Relaxed structures: F-43m BN(110) on Pmc21 AlGaN2(100) [wurtzite (11-20)]

6 cells of BN(110) on 2 of AlGaN2(100), with [1-10] along [001]; the film is strained by +0.4% and −0.4% in the plane and +0.1% along its normal. The learned potential PET-MAD placed the film on the substrate, for up to three pairs of terminations. DFT then relaxed up to 6 Å on each side of the interface, with the rest of the substrate held and the rest of the film rigid, and the same atoms of each slab alone.

The strained slab of F-43m BN(110) alone (66 B and 66 N atoms), relaxed in r2SCAN+rVV10:
132
Lattice="5.0877 0 0 0 10.8702 0 0 0 25.92" pbc="T T F"
N 2.057 3.414 6.584
N 4.599 3.412 6.59
N 2.055 7.037 6.588
N 4.599 7.037 6.587
N 2.055 10.655 6.591
N 4.6 10.658 6.584
B 0.785 2.744 6.795
B 3.327 2.744 6.798
B 0.783 6.368 6.795
B 3.327 6.37 6.798
B 0.782 9.987 6.793
B 3.329 9.991 6.798
B 2.057 0.756 7.804
B 4.603 0.756 7.8
N 0.787 1.638 7.824
N 3.33 1.635 7.825
B 2.057 4.382 7.799
B 4.602 4.381 7.806
N 0.786 5.261 7.824
N 3.33 5.26 7.824
B 2.057 8.004 7.805
B 4.602 8.007 7.801
N 0.788 8.886 7.825
N 3.328 8.883 7.824
B 0.784 2.565 9.147
B 3.328 2.563 9.147
N 2.057 3.467 9.133
N 4.599 3.465 9.139
B 0.785 6.189 9.146
B 3.329 6.188 9.146
N 2.057 7.089 9.138
N 4.601 7.091 9.135
B 0.786 9.81 9.148
B 3.328 9.809 9.147
N 2.058 10.71 9.137
N 4.6 10.711 9.135
B 2.056 0.744 10.406
B 4.6 0.744 10.406
N 0.784 1.65 10.406
N 3.328 1.65 10.406
B 2.056 4.367 10.406
B 4.6 4.367 10.406
N 0.784 5.273 10.406
N 3.328 5.273 10.406
B 2.056 7.991 10.406
B 4.6 7.991 10.406
N 0.784 8.897 10.406
N 3.328 8.897 10.406
B 0.784 2.556 11.683
B 3.328 2.556 11.683
N 2.056 3.462 11.683
N 4.6 3.462 11.683
B 0.784 6.179 11.683
B 3.328 6.179 11.683
N 2.056 7.085 11.683
N 4.6 7.085 11.683
B 0.784 9.802 11.683
B 3.328 9.802 11.683
N 2.056 10.708 11.683
N 4.6 10.708 11.683
B 2.056 0.744 12.961
B 4.6 0.744 12.961
N 0.784 1.65 12.961
N 3.328 1.65 12.961
B 2.056 4.367 12.961
B 4.6 4.367 12.961
N 0.784 5.273 12.961
N 3.328 5.273 12.961
B 2.056 7.991 12.961
B 4.6 7.991 12.961
N 0.784 8.897 12.961
N 3.328 8.897 12.961
B 0.784 2.556 14.239
B 3.328 2.556 14.239
N 2.056 3.462 14.239
N 4.6 3.462 14.239
B 0.784 6.179 14.239
B 3.328 6.179 14.239
N 2.056 7.085 14.239
N 4.6 7.085 14.239
B 0.784 9.802 14.239
B 3.328 9.802 14.239
N 2.056 10.708 14.239
N 4.6 10.708 14.239
B 2.056 0.744 15.516
B 4.6 0.744 15.516
N 0.784 1.65 15.516
N 3.328 1.65 15.516
B 2.056 4.367 15.516
B 4.6 4.367 15.516
N 0.784 5.273 15.516
N 3.328 5.273 15.516
B 2.056 7.991 15.516
B 4.6 7.991 15.516
N 0.784 8.897 15.516
N 3.328 8.897 15.516
B 0.785 2.559 16.767
B 3.329 2.559 16.767
N 2.056 3.463 16.784
N 4.6 3.463 16.784
B 0.785 6.183 16.767
B 3.329 6.183 16.767
N 2.056 7.086 16.784
N 4.6 7.086 16.784
B 0.785 9.806 16.767
B 3.329 9.806 16.767
N 2.056 10.71 16.784
N 4.6 10.71 16.784
B 2.056 0.748 18.108
B 4.6 0.748 18.108
N 0.784 1.629 18.092
N 3.328 1.629 18.092
B 2.056 4.372 18.108
B 4.6 4.372 18.108
N 0.784 5.252 18.092
N 3.328 5.252 18.092
B 2.056 7.995 18.108
B 4.6 7.995 18.108
N 0.784 8.876 18.092
N 3.328 8.876 18.092
B 0.784 2.747 19.111
B 3.328 2.747 19.111
B 0.784 6.37 19.111
B 3.328 6.37 19.111
B 0.784 9.993 19.111
B 3.328 9.993 19.111
N 2.057 3.404 19.33
N 4.601 3.404 19.33
N 2.057 7.027 19.33
N 4.601 7.027 19.33
N 2.057 10.651 19.33
N 4.601 10.651 19.33
